Relaxed point defects in LiSiSe2 (P-1)

Each is one defect in a periodic cell, named by the atoms that it adds and removes. Nearby atoms may have rearranged, and its site needn't be the most stable one. Unless it was free, the lattice is the bulk crystal's, which may come from another functional.

Li in place of one Se atom (Li19Se35Si18, charge +3), relaxed in r2SCAN:
72
Lattice="0.5355 5.8227 -9.9778 9.8248 8.0326 -0.0067 10.607 -8.0423 0.0055" pbc="T T T"
Li 10.474 13.593 -9.963
Li 7.395 5.568 -9.884
Si 14.994 9.022 -9.477
Si 12.217 0.993 -9.272
Se 8.266 3.133 -9.318
Si 8.05 9.319 -9.273
Se 11.251 11.196 -9.307
Se 9.331 7.353 -9.095
Se 2.796 7.097 -9.045
Se 16.421 7.201 -9.05
Li 11.876 8.668 -8.342
Li 8.795 0.723 -8.14
Li 4.965 8.036 -8.045
Li 16.065 2.773 -7.779
Se 13.161 6.04 -7.654
Se 10.087 -1.704 -7.608
Se 4.54 2.048 -7.474
Se 11.366 2.061 -7.427
Se 6.318 6.094 -7.39
Se 18.515 2.358 -7.207
Si 12.203 -1.345 -7.076
Si 15.219 6.674 -7.113
Si 8.409 6.761 -7.034
Li 7.027 3.568 -6.884
Li 10.218 11.688 -6.893
Li 13.292 3.776 -6.481
Se 2.802 4.974 -6.145
Si 5.687 0.659 -6.012
Si 12.604 0.683 -6.009
Se 14.743 1.382 -5.963
Se 16.447 5.033 -6.017
Se 9.67 5.094 -5.993
Si 8.859 8.742 -5.917
Se 7.834 1.247 -5.812
Se 11.032 9.193 -5.838
Li 8.912 -1.155 -5.102
Li 11.955 6.851 -4.966
Li 5.418 6.973 -4.88
Se 10.088 -3.523 -4.287
Si 12.215 -2.922 -4.181
Se 6.316 4.479 -4.16
Se 13.084 4.524 -4.107
Se 4.48 0.761 -4.025
Se 11.454 0.837 -4.019
Se 18.234 0.819 -3.952
Si 8.443 5.125 -3.99
Si 15.23 5.117 -4.007
Li 0.616 2.013 -3.409
Li 7.234 2.116 -3.39
Si 12.598 -0.929 -3.052
Li 13.967 2.172 -3.047
Si 5.71 -0.876 -2.947
Si 8.797 7.152 -2.93
Se 2.805 3.736 -2.733
Se 16.439 3.743 -2.576
Se 14.708 -0.448 -2.519
Se 7.797 -0.289 -2.461
Se 9.572 3.725 -2.511
Se 10.916 7.613 -2.471
Li 8.854 -2.611 -1.875
Li 5.377 5.311 -1.922
Li 12.029 5.144 -1.701
Si 11.952 -3.605 -1.145
Se 11.372 -1.391 -1.101
Se 10.1 -5.038 -0.965
Se 4.562 -1.407 -0.98
Se 7.595 6.73 -0.986
Se 12.711 2.598 -0.732
Si 5.957 -3.249 -0.564
Si 8.931 4.854 -0.549
Li 13.554 0.242 -0.165
Se 5.396 3.468 -0.029

Li in place of one Se atom (Li19Se35Si18, charge -1), loosely relaxed in r2SCAN:
72
Lattice="0.5355 5.8227 -9.9778 9.8248 8.0326 -0.0067 10.607 -8.0423 0.0055" pbc="T T T"
Li 11.115 -2.196 -9.962
Li 14.14 5.923 -9.942
Si 11.983 1.022 -9.408
Si 8.174 9.078 -9.443
Si 14.955 9.092 -9.433
Se 15.027 3.235 -9.284
Se 11.225 11.303 -9.277
Se 8.155 3.312 -9.203
Se 16.433 7.349 -9.171
Se 13.363 -0.827 -8.969
Se 9.567 7.259 -8.961
Li 8.796 0.779 -8.269
Li 15.684 0.703 -8.228
Li 12.045 8.653 -8.158
Se 13.23 6.275 -7.478
Se 10.049 -1.752 -7.418
Se 4.563 1.976 -7.363
Se 11.362 2.1 -7.405
Se 6.257 6.314 -7.427
Se 7.568 10.167 -7.393
Si 15.531 6.398 -7.158
Si 12.181 -1.301 -7.005
Si 8.386 6.758 -7.007
Li 10.107 11.719 -6.854
Li 6.901 3.621 -6.829
Li 13.545 3.81 -6.733
Li 16.951 4.39 -6.329
Si 5.82 0.456 -6.09
Si 12.561 0.726 -5.96
Se 2.764 5.027 -5.985
Se 9.59 5.063 -5.977
Si 8.771 8.771 -5.934
Se 7.884 1.323 -5.814
Se 14.683 1.329 -5.793
Se 10.891 9.371 -5.761
Li 15.784 -1.084 -4.967
Li 12.309 6.87 -5
Li 9.175 -0.781 -4.819
Se 10.005 -3.532 -4.174
Se 6.245 4.508 -4.167
Se 13.178 4.469 -4.153
Si 15.475 4.815 -4.226
Se 4.596 0.569 -4.091
Si 12.14 -2.944 -3.993
Se 11.325 0.784 -3.973
Se 18.134 0.809 -3.958
Si 8.371 5.122 -3.988
Li 7.028 1.988 -3.249
Li 10.912 -5.893 -3.072
Si 5.796 -1.167 -3.088
Li 14.02 2.246 -2.988
Si 12.513 -0.925 -2.933
Si 8.729 7.145 -2.929
Se 13.335 -4.324 -2.539
Se 7.868 -0.489 -2.508
Se 14.635 -0.45 -2.529
Se 9.572 3.767 -2.526
Se 10.842 7.624 -2.497
Se 16.413 3.675 -2.347
Li 12.129 5.095 -1.791
Li 8.897 -2.915 -1.698
Li 5.208 5.13 -1.736
Se 4.558 -1.381 -1.099
Se 11.353 -1.395 -0.966
Se 7.541 6.666 -0.967
Se 5.909 2.611 -0.676
Se 12.672 2.616 -0.679
Se 9.708 -5.411 -0.643
Si 5.893 -3.17 -0.475
Si 12.758 -3.216 -0.524
Si 8.964 4.853 -0.527
Li 6.758 -0.02 -0.057

Li in place of one Se atom (Li19Se35Si18, charge -3), loosely relaxed in r2SCAN:
72
Lattice="0.5355 5.8227 -9.9778 9.8248 8.0326 -0.0067 10.607 -8.0423 0.0055" pbc="T T T"
Li 14.243 5.849 -9.884
Li 10.323 13.744 -9.945
Si 11.977 0.985 -9.416
Si 8.193 8.698 -9.401
Si 14.965 9.064 -9.42
Se 15.091 3.146 -9.349
Se 8.139 3.308 -9.288
Se 11.167 11.188 -9.255
Se 9.836 6.886 -9.205
Se 16.509 7.387 -9.132
Se 13.32 -0.878 -8.963
Li 8.796 0.848 -8.281
Li 5.409 8.855 -8.263
Li 11.961 8.595 -8.189
Se 6.24 6.362 -7.556
Si 8.3 7.269 -7.487
Se 10.006 -1.714 -7.361
Se 4.531 1.963 -7.384
Se 11.378 2.1 -7.418
Se 13.453 6.159 -7.384
Si 12.158 -1.308 -6.992
Se 18.013 2.628 -6.957
Si 15.745 6.425 -7.034
Li 9.893 11.674 -6.886
Li 7.186 3.94 -6.792
Li 13.67 3.731 -6.606
Si 5.847 0.54 -6.073
Si 12.568 0.717 -5.96
Se 2.71 4.998 -5.995
Se 9.549 5.297 -5.988
Si 8.625 9.014 -6.001
Se 14.677 1.345 -5.792
Se 7.892 1.487 -5.837
Li 17.356 4.715 -5.82
Se 10.818 9.393 -5.755
Li 11.904 6.674 -5.099
Li 5.405 7.033 -5.002
Li 9.174 -0.591 -4.905
Se 6.259 4.57 -4.216
Si 15.243 4.883 -4.238
Se 9.984 -3.518 -4.099
Se 4.577 0.665 -4.103
Se 12.987 4.419 -4.072
Si 12.129 -2.961 -3.987
Se 11.336 0.761 -3.959
Si 8.425 5.117 -4.031
Se 18.087 0.689 -3.927
Li 7.09 2.063 -3.244
Li 10.866 -5.963 -3.132
Si 5.67 -1.122 -3.106
Li 13.994 2.211 -2.985
Si 12.541 -0.952 -2.922
Si 8.7 7.063 -2.867
Se 13.317 -4.376 -2.575
Se 7.809 -0.569 -2.645
Se 14.653 -0.458 -2.532
Se 9.523 3.679 -2.526
Se 10.813 7.606 -2.452
Se 16.316 3.713 -2.437
Li 8.869 -2.909 -1.701
Li 5.349 4.983 -1.731
Li 11.969 5.073 -1.722
Se 4.509 -1.361 -1.071
Se 11.402 -1.441 -0.948
Se 5.975 2.469 -0.879
Se 7.529 6.523 -0.893
Se 9.69 -5.425 -0.646
Se 12.696 2.522 -0.642
Si 12.792 -3.285 -0.542
Si 5.841 -3.175 -0.511
Si 8.877 4.622 -0.446
Li 6.769 -0.037 -0.13

Li in place of one Se atom (Li19Se35Si18, charge +2, atomic moments summing to 0.6 μB), relaxed in r2SCAN:
72
Lattice="0.5355 5.8227 -9.9778 9.8248 8.0326 -0.0067 10.607 -8.0423 0.0055" pbc="T T T"
Li 10.511 13.614 -9.982
Li 7.411 5.567 -9.889
Si 15.002 9.024 -9.483
Se 8.269 3.145 -9.324
Si 8.036 9.339 -9.275
Se 11.235 11.185 -9.322
Se 2.929 6.759 -9.165
Si 12.259 0.864 -9.056
Se 16.422 7.204 -9.05
Se 9.325 7.378 -9.096
Li 11.873 8.695 -8.337
Li 8.94 0.764 -8.14
Li 4.864 7.994 -8.114
Li 16.041 2.748 -7.765
Se 10.127 -1.691 -7.647
Se 13.152 6.081 -7.632
Se 4.548 2.061 -7.481
Se 6.314 6.126 -7.402
Se 11.226 2.27 -7.267
Si 12.283 -1.3 -7.22
Se 18.518 2.397 -7.217
Si 15.223 6.689 -7.113
Si 8.393 6.807 -7.032
Li 7.036 3.591 -6.892
Li 10.228 11.762 -6.88
Li 13.207 3.784 -6.491
Si 12.513 0.744 -6.123
Se 2.808 5.031 -6.079
Si 5.701 0.672 -6.017
Se 14.684 1.391 -6.022
Se 16.451 5.044 -6.027
Se 9.65 5.139 -6
Si 8.855 8.783 -5.916
Se 7.849 1.251 -5.832
Se 11.025 9.233 -5.821
Li 9.023 -1.148 -5.136
Li 11.951 6.869 -4.983
Li 5.296 6.955 -4.94
Se 10.08 -3.533 -4.265
Se 6.302 4.457 -4.187
Si 12.216 -2.951 -4.122
Se 13.091 4.54 -4.106
Se 11.428 0.744 -4.039
Se 4.502 0.766 -4.025
Se 18.213 0.83 -3.96
Si 8.418 5.132 -4.005
Si 15.242 5.117 -4.013
Li 7.285 2.105 -3.417
Li 0.574 2.051 -3.329
Li 13.92 2.139 -3.108
Si 12.584 -0.968 -3.01
Si 5.735 -0.879 -2.954
Si 8.773 7.154 -2.949
Se 2.791 3.699 -2.668
Se 16.44 3.733 -2.586
Se 14.704 -0.453 -2.525
Se 7.819 -0.3 -2.462
Se 9.558 3.729 -2.53
Se 10.9 7.591 -2.512
Li 5.32 5.278 -1.959
Li 8.944 -2.659 -1.859
Li 12.03 5.152 -1.7
Si 12.019 -3.677 -0.958
Se 4.58 -1.412 -0.993
Se 11.414 -1.435 -1.024
Se 7.582 6.732 -1.005
Se 10.148 -5.068 -0.858
Se 12.716 2.604 -0.74
Si 5.97 -3.253 -0.574
Si 8.915 4.858 -0.565
Li 13.535 0.233 -0.169
Se 5.385 3.484 -0.025

Si in place of one Li atom (Li17Se36Si19, charge +1), relaxed in r2SCAN:
72
Lattice="0.5355 5.8227 -9.9778 9.8248 8.0326 -0.0067 10.607 -8.0423 0.0055" pbc="T T T"
Li 7.34 5.821 -9.968
Li 14.143 5.814 -9.975
Si 10.354 13.843 -9.97
Si 11.967 0.995 -9.423
Si 8.227 9.047 -9.431
Si 14.993 9.043 -9.436
Se 8.244 3.209 -9.304
Se 15.001 3.195 -9.283
Se 11.264 11.35 -9.308
Se 13.367 -0.872 -8.998
Se 9.617 7.214 -8.994
Se 16.399 7.214 -9.002
Li 8.838 0.745 -8.213
Li 15.807 0.733 -8.222
Li 12.002 8.611 -8.17
Se 10.102 -1.861 -7.478
Se 13.122 6.224 -7.471
Se 6.302 6.264 -7.465
Se 11.329 2.039 -7.423
Se 4.566 2.091 -7.424
Se 7.617 10.149 -7.442
Si 12.229 -1.358 -6.989
Si 8.425 6.73 -7.04
Si 15.241 6.724 -7.034
Li 7.006 3.679 -6.876
Li 13.807 3.663 -6.851
Li 10.034 11.666 -6.81
Si 5.747 0.714 -5.964
Si 12.542 0.687 -5.964
Se 2.815 4.998 -5.962
Se 9.63 5.041 -5.99
Se 16.449 5.041 -5.984
Si 8.781 8.752 -5.989
Se 7.877 1.316 -5.775
Se 14.671 1.279 -5.813
Se 10.916 9.334 -5.788
Li 12.038 6.888 -5.058
Li 15.787 -1.11 -4.979
Li 8.887 -1.074 -4.877
Se 10.045 -3.514 -4.195
Se 6.279 4.523 -4.161
Se 13.084 4.485 -4.2
Si 12.181 -2.939 -3.984
Se 4.515 0.781 -3.982
Se 11.319 0.767 -3.984
Se 18.148 0.812 -4.008
Si 8.408 5.113 -4.009
Si 15.21 5.098 -4.007
Li 10.926 -5.865 -3.154
Li 7.142 2.14 -3.118
Li 13.946 2.136 -3.09
Si 8.734 7.159 -2.992
Si 5.714 -0.911 -2.937
Si 12.532 -0.917 -2.932
Se 13.343 -4.338 -2.532
Se 7.834 -0.419 -2.492
Se 14.653 -0.445 -2.498
Se 16.387 3.721 -2.543
Se 9.624 3.764 -2.548
Se 10.866 7.647 -2.527
Li 8.966 -2.837 -1.788
Li 12.103 5.097 -1.784
Li 5.152 5.078 -1.747
Se 4.55 -1.399 -0.973
Se 11.341 -1.408 -0.978
Se 7.596 6.675 -0.981
Se 9.698 -5.521 -0.674
Se 5.958 2.617 -0.687
Se 12.698 2.607 -0.661
Si 8.994 4.812 -0.55
Si 5.952 -3.229 -0.535
Si 12.734 -3.239 -0.54

Si in place of one Li atom (Li17Se36Si19, charge +3), relaxed in r2SCAN:
72
Lattice="0.5355 5.8227 -9.9778 9.8248 8.0326 -0.0067 10.607 -8.0423 0.0055" pbc="T T T"
Li 7.363 5.861 -9.97
Si 11.885 0.967 -9.38
Se 8.322 3.148 -9.363
Si 8.323 9.082 -9.419
Si 14.983 9.053 -9.427
Se 11.335 11.622 -9.441
Se 14.905 3.116 -9.285
Se 13.24 -0.982 -9.07
Se 9.688 7.244 -8.972
Se 16.377 7.207 -9.011
Li 5.328 8.804 -8.257
Li 8.694 0.75 -8.187
Li 12.082 8.448 -8.06
Se 10.181 -2.08 -7.71
Se 13.142 6.138 -7.5
Se 6.33 6.243 -7.51
Se 11.234 1.957 -7.398
Se 4.541 2.077 -7.419
Se 7.713 10.198 -7.443
Si 8.439 6.73 -7.056
Si 12.248 -1.445 -6.983
Si 15.247 6.699 -7.035
Li 7.048 3.675 -6.916
Li 13.822 3.612 -6.822
Li 10.155 11.572 -6.746
Si 12.487 0.626 -5.963
Si 5.709 0.699 -5.958
Se 2.861 4.952 -5.953
Se 16.475 5.036 -5.986
Se 9.667 5.068 -5.988
Si 8.772 8.737 -5.974
Se 14.62 1.186 -5.872
Se 7.84 1.329 -5.776
Se 10.924 9.219 -5.643
Li 12.141 6.756 -5.186
Li 15.784 -1.112 -4.982
Li 8.822 -0.944 -4.784
Se 10.031 -3.411 -4.326
Se 13.114 4.479 -4.19
Se 6.333 4.625 -4.102
Si 12.185 -2.927 -3.999
Se 11.286 0.74 -3.986
Se 4.478 0.768 -3.978
Se 18.093 0.857 -4.021
Si 15.245 5.105 -4.006
Si 8.467 5.185 -4.011
Li 10.801 -5.756 -3.223
Li 7.125 2.192 -3.152
Li 13.904 2.135 -3.056
Si 8.709 7.256 -2.991
Si 5.709 -0.895 -2.932
Si 12.517 -0.919 -2.918
Se 9.721 3.852 -2.577
Se 13.245 -4.385 -2.529
Se 14.626 -0.43 -2.464
Se 7.813 -0.331 -2.466
Se 16.417 3.726 -2.547
Se 10.777 7.891 -2.268
Li 8.868 -2.639 -1.915
Li 12.258 5.054 -1.774
Li 15.627 -2.995 -1.718
Se 4.581 -1.4 -0.955
Se 11.27 -1.433 -1.002
Se 7.716 6.793 -0.905
Se 6.053 2.697 -0.686
Si 12.635 -3.27 -0.552
Se 12.634 2.658 -0.604
Si 9.07 4.844 -0.596
Se 9.621 -5.812 -0.536
Si 5.974 -3.247 -0.54
Li 13.591 -0.048 -0.001
Si 20.427 -0.009 0

Si in place of one Li atom (Li17Se36Si19, charge -1), relaxed in r2SCAN:
72
Lattice="0.5355 5.8227 -9.9778 9.8248 8.0326 -0.0067 10.607 -8.0423 0.0055" pbc="T T T"
Li 13.912 5.797 -9.891
Si 8.229 9.025 -9.453
Si 12.053 1.009 -9.397
Si 15.026 9.029 -9.448
Se 8.259 3.196 -9.318
Se 15.049 3.234 -9.299
Se 11.227 11.284 -9.296
Se 13.438 -0.869 -8.971
Se 9.653 7.225 -9.006
Se 16.396 7.183 -9.017
Li 15.795 0.663 -8.254
Li 9.084 0.746 -8.217
Li 11.912 8.796 -8.23
Se 6.34 6.202 -7.557
Se 10.084 -1.744 -7.46
Se 11.47 1.981 -7.41
Se 4.621 2.089 -7.441
Se 13.092 6.307 -7.432
Se 7.603 10.1 -7.449
Si 8.424 6.694 -7.065
Si 12.241 -1.392 -7.035
Li 13.532 3.721 -7.032
Si 15.244 6.724 -7.049
Li 7.048 3.688 -6.865
Li 9.997 11.734 -6.853
Se 2.597 4.724 -6.152
Si 5.797 0.704 -5.982
Se 9.636 5.002 -6.019
Se 16.443 5.037 -6.002
Si 8.778 8.71 -5.985
Se 7.926 1.284 -5.799
Se 14.761 1.533 -5.771
Se 10.902 9.323 -5.804
Si 12.769 0.434 -5.695
Li 8.968 -1.166 -5.003
Li 11.996 6.964 -4.965
Si 14.944 -0.718 -4.772
Se 6.307 4.385 -4.208
Se 13.068 4.53 -4.209
Se 10.054 -3.539 -4.135
Si 12.212 -2.988 -4.054
Se 4.548 0.763 -4.007
Se 18.225 0.813 -3.969
Si 8.391 5.065 -4.039
Si 15.207 5.098 -4.024
Se 11.353 0.863 -3.932
Si 12.77 -0.844 -3.336
Li 10.903 -5.926 -3.106
Li 7.209 2.125 -3.136
Si 5.749 -0.923 -2.952
Li 13.869 2.276 -3.028
Si 8.75 7.095 -2.983
Se 13.426 -4.311 -2.575
Se 16.368 3.7 -2.569
Se 7.869 -0.458 -2.523
Se 9.628 3.736 -2.548
Se 10.878 7.554 -2.53
Se 14.752 -0.285 -2.35
Li 5.285 5.049 -1.774
Li 12.023 5.134 -1.756
Li 9.206 -2.931 -1.652
Se 11.442 -1.442 -1.088
Se 4.569 -1.412 -0.994
Se 7.57 6.622 -1.018
Se 9.793 -5.481 -0.675
Se 5.96 2.572 -0.704
Se 12.715 2.611 -0.66
Si 5.978 -3.239 -0.552
Si 12.77 -3.217 -0.569
Si 8.983 4.808 -0.56
Li 10.612 -8.014 0.002
Li 6.855 -0.033 0

Si in place of one Li atom (Li17Se36Si19, charge -3), loosely relaxed in r2SCAN:
72
Lattice="0.5355 5.8227 -9.9778 9.8248 8.0326 -0.0067 10.607 -8.0423 0.0055" pbc="T T T"
Li 7.573 5.859 -9.77
Si 11.927 0.944 -9.507
Si 8.35 8.797 -9.522
Se 14.968 3.295 -9.437
Si 14.962 8.983 -9.435
Se 11.388 11.205 -9.322
Se 8.172 3.174 -9.24
Se 13.37 -0.843 -9.048
Se 9.703 7.125 -8.994
Se 16.359 7.152 -8.984
Li 8.901 0.638 -8.26
Li 11.775 8.619 -8.35
Li 5.191 8.687 -8.272
Se 7.572 10.191 -7.8
Se 6.136 6.215 -7.571
Se 10.132 -1.799 -7.498
Se 11.294 2.038 -7.523
Se 13.06 6.221 -7.453
Se 4.553 2.017 -7.407
Si 12.257 -1.301 -7.049
Li 13.752 3.665 -7.023
Si 15.19 6.671 -7.019
Li 6.984 3.769 -6.807
Li 10.278 11.836 -6.753
Si 8.664 9.004 -6.189
Si 7.63 6.906 -6.093
Si 5.753 0.653 -5.959
Si 12.55 0.743 -6.024
Se 16.368 4.976 -5.965
Se 2.811 5.086 -5.952
Se 14.62 1.493 -5.932
Se 9.368 5.274 -5.875
Se 10.858 9.369 -5.932
Se 7.896 1.201 -5.822
Li 11.593 6.84 -5.073
Li 9.132 -1.035 -4.936
Se 18.146 1.873 -4.369
Se 10.153 -3.361 -4.178
Se 13.003 4.502 -4.159
Se 11.333 0.758 -4.076
Se 6.337 4.151 -4.142
Se 4.534 0.748 -3.972
Si 15.126 5.087 -3.985
Si 6.83 7.739 -4.016
Si 12.276 -2.701 -3.903
Si 8.427 4.828 -3.82
Li 10.785 -5.906 -3.279
Li 14.071 1.967 -3.218
Li 7.202 1.977 -3.036
Si 5.708 -0.943 -2.909
Se 15.441 -0.452 -2.925
Si 8.528 6.846 -2.76
Si 12.733 -0.715 -2.702
Se 13.346 -4.284 -2.562
Se 10.647 7.581 -2.597
Se 7.843 -0.541 -2.496
Se 9.749 3.501 -2.478
Se 16.299 3.74 -2.48
Li 9.005 -3.016 -1.755
Li 5.29 5.072 -1.831
Li 11.992 5.169 -1.789
Se 4.506 -1.389 -0.953
Se 11.108 -1.591 -0.921
Se 9.643 -5.531 -0.731
Se 5.994 2.485 -0.749
Se 12.759 2.493 -0.738
Se 7.601 6.349 -0.727
Si 12.651 -3.246 -0.579
Si 5.882 -3.223 -0.473
Si 9.107 4.595 -0.486
Li 13.304 -0.079 -0.035
Li 9.817 7.912 -0.029

Si in place of one Li atom (Li17Se36Si19, charge +2, atomic moments summing to 0.6 μB), relaxed in r2SCAN:
72
Lattice="0.5355 5.8227 -9.9778 9.8248 8.0326 -0.0067 10.607 -8.0423 0.0055" pbc="T T T"
Li 7.359 5.836 -9.969
Li 14.128 5.798 -9.976
Si 10.357 13.851 -9.981
Si 11.925 0.961 -9.416
Si 14.988 9.049 -9.429
Si 8.278 9.074 -9.422
Se 11.299 11.511 -9.359
Se 8.288 3.17 -9.339
Se 14.946 3.151 -9.285
Se 2.694 7.09 -9.055
Se 9.652 7.235 -8.98
Se 16.385 7.207 -9.009
Li 8.769 0.739 -8.199
Li 15.875 0.744 -8.238
Li 12.056 8.518 -8.104
Se 10.136 -1.972 -7.608
Se 6.319 6.249 -7.488
Se 13.132 6.181 -7.482
Se 11.279 1.98 -7.426
Se 4.558 2.088 -7.419
Se 7.659 10.178 -7.439
Si 12.237 -1.418 -6.999
Si 8.433 6.733 -7.044
Si 15.245 6.711 -7.034
Li 7.031 3.674 -6.89
Li 13.81 3.638 -6.838
Li 10.085 11.623 -6.774
Si 12.514 0.642 -5.977
Si 5.731 0.706 -5.962
Se 2.833 4.962 -5.959
Se 16.461 5.039 -5.982
Se 9.655 5.066 -5.975
Si 8.777 8.751 -5.983
Se 14.644 1.228 -5.85
Se 7.863 1.317 -5.776
Se 10.925 9.284 -5.731
Li 12.108 6.837 -5.123
Li 15.781 -1.114 -4.982
Li 8.843 -1.021 -4.831
Se 10.034 -3.47 -4.247
Se 13.092 4.49 -4.192
Se 6.31 4.58 -4.124
Si 12.183 -2.94 -3.992
Se 11.3 0.743 -3.999
Se 4.496 0.773 -3.983
Se 18.127 0.849 -4.015
Si 15.223 5.102 -4.005
Si 8.44 5.166 -3.997
Li 10.874 -5.813 -3.198
Li 13.919 2.138 -3.076
Li 7.14 2.167 -3.133
Si 8.721 7.226 -2.978
Si 5.71 -0.903 -2.933
Si 12.522 -0.923 -2.928
Se 9.677 3.827 -2.551
Se 13.299 -4.367 -2.534
Se 7.823 -0.375 -2.481
Se 14.635 -0.436 -2.482
Se 16.394 3.72 -2.547
Se 10.824 7.777 -2.374
Li 8.9 -2.727 -1.864
Li 12.18 5.08 -1.774
Li 5.082 5.068 -1.733
Se 4.568 -1.397 -0.96
Se 11.303 -1.428 -0.993
Se 18.266 -1.281 -0.92
Se 6.011 2.662 -0.687
Se 9.661 -5.699 -0.621
Si 12.681 -3.264 -0.55
Se 12.662 2.638 -0.626
Si 9.033 4.847 -0.56
Si 5.963 -3.24 -0.538

Si in place of one Li atom (Li17Se36Si19, charge -2, atomic moments summing to 0.5 μB), loosely relaxed in r2SCAN:
72
Lattice="0.5355 5.8227 -9.9778 9.8248 8.0326 -0.0067 10.607 -8.0423 0.0055" pbc="T T T"
Li 14.145 5.806 -9.961
Li 7.607 5.839 -9.775
Si 11.942 1.008 -9.512
Si 8.374 8.782 -9.521
Si 14.979 9.016 -9.405
Se 15.053 3.162 -9.349
Se 11.36 11.234 -9.347
Se 8.203 3.201 -9.241
Se 13.362 -0.806 -9.07
Se 9.736 7.116 -8.993
Se 16.399 7.194 -8.955
Li 11.79 8.621 -8.335
Li 5.206 8.67 -8.269
Li 8.922 0.688 -8.247
Se 7.602 10.194 -7.805
Se 6.147 6.2 -7.609
Se 10.113 -1.77 -7.509
Se 11.364 2.078 -7.491
Se 13.114 6.195 -7.462
Se 4.552 2.033 -7.383
Si 12.242 -1.293 -7.079
Si 15.22 6.687 -6.994
Li 13.847 3.649 -6.922
Li 10.196 11.755 -6.945
Li 6.985 3.773 -6.812
Si 7.662 6.883 -6.155
Si 8.657 8.997 -6.176
Se 2.801 5.023 -6.071
Si 12.619 0.736 -6.03
Si 5.761 0.675 -5.938
Se 16.413 4.991 -5.942
Se 9.363 5.23 -5.894
Se 10.851 9.368 -5.912
Se 7.903 1.242 -5.795
Se 14.698 1.412 -5.837
Li 11.541 6.855 -5.076
Li 8.974 -1.125 -5.003
Se 18.115 1.845 -4.364
Se 10.127 -3.399 -4.188
Se 13.02 4.517 -4.169
Se 6.275 4.209 -4.125
Si 6.771 7.688 -4.12
Si 12.272 -2.885 -4.047
Se 4.552 0.751 -3.951
Se 11.402 0.775 -4.034
Si 15.15 5.094 -3.97
Si 8.388 4.841 -3.845
Li 10.738 -5.961 -3.283
Li 7.204 1.991 -3.063
Li 13.915 2.147 -3.136
Si 12.656 -0.876 -2.973
Si 5.726 -0.939 -2.895
Si 8.436 6.854 -2.779
Se 13.373 -4.316 -2.581
Se 10.555 7.596 -2.599
Se 7.874 -0.55 -2.518
Se 14.747 -0.369 -2.469
Se 9.725 3.52 -2.505
Se 16.304 3.736 -2.464
Li 11.994 5.174 -1.789
Li 8.993 -2.953 -1.749
Li 5.343 4.877 -1.706
Se 11.407 -1.387 -1.037
Se 4.524 -1.376 -0.942
Se 6.027 2.439 -0.752
Se 9.653 -5.433 -0.734
Se 12.75 2.534 -0.678
Se 7.539 6.333 -0.737
Si 12.763 -3.237 -0.587
Si 5.902 -3.203 -0.463
Si 9.086 4.598 -0.507
Li 9.791 7.931 -0.052

Si in place of one Se atom (Li18Se35Si19, charge +2), relaxed in r2SCAN:
72
Lattice="0.5355 5.8227 -9.9778 9.8248 8.0326 -0.0067 10.607 -8.0423 0.0055" pbc="T T T"
Li 13.952 5.928 -9.688
Si 12.055 1.092 -9.491
Se 15.099 3.345 -9.377
Si 8.22 9.008 -9.435
Se 8.228 3.261 -9.253
Si 15.017 9.044 -9.343
Se 11.19 11.307 -9.222
Se 13.47 -0.689 -8.956
Se 9.626 7.193 -8.973
Se 16.381 7.181 -8.983
Li 5.297 8.688 -8.348
Li 8.947 0.735 -8.244
Li 11.852 8.847 -8.167
Se 10.102 -1.709 -7.531
Se 11.411 2.208 -7.51
Se 6.311 6.254 -7.468
Se 7.536 10.082 -7.454
Se 4.577 2.089 -7.358
Li 13.602 3.785 -7.253
Se 13.141 6.266 -7.186
Si 12.207 -1.209 -7.058
Si 8.448 6.716 -7.011
Si 15.32 6.708 -6.958
Li 20.505 3.76 -6.857
Li 7.011 3.668 -6.833
Se 2.783 5.096 -6.058
Se 9.639 5.012 -5.982
Se 16.666 5.049 -6.032
Si 8.743 8.754 -5.967
Si 5.787 0.711 -5.924
Si 12.34 0.801 -5.91
Se 7.896 1.339 -5.761
Se 10.842 9.473 -5.798
Si 14.507 1.479 -5.267
Li 5.188 6.378 -5.164
Li 8.948 -1.155 -5.05
Li 11.976 7.337 -4.955
Se 13.514 3.607 -4.501
Se 10.06 -3.541 -4.195
Si 12.168 -2.891 -4.071
Se 10.882 0.701 -4.091
Se 6.323 4.373 -4.129
Si 15.42 4.857 -4.098
Se 4.484 0.672 -3.976
Se 18.165 0.764 -3.964
Si 8.44 5.067 -3.991
Se 14.52 -0.024 -3.327
Li 10.936 -5.906 -3.141
Si 12.319 -0.782 -3.142
Li 7.211 2.009 -3.114
Si 5.619 -1.09 -3.002
Si 8.747 7.102 -2.952
Se 13.463 -4.164 -2.617
Se 7.741 -0.604 -2.578
Se 9.65 3.742 -2.504
Se 10.891 7.554 -2.527
Li 14.294 2.326 -2.404
Se 16.544 3.658 -2.449
Li 9.057 -2.908 -1.728
Li 5.465 4.868 -1.682
Li 11.867 5.176 -1.515
Se 4.467 -1.549 -1.046
Se 11.477 -1.242 -1.028
Se 7.56 6.638 -0.992
Se 9.79 -5.392 -0.716
Se 5.963 2.498 -0.694
Si 12.824 -3.132 -0.624
Si 5.978 -3.245 -0.481
Se 12.692 2.592 -0.548
Si 8.962 4.819 -0.517
Li 10.617 -7.998 -0.009
Li 6.835 -0.049 -0.031
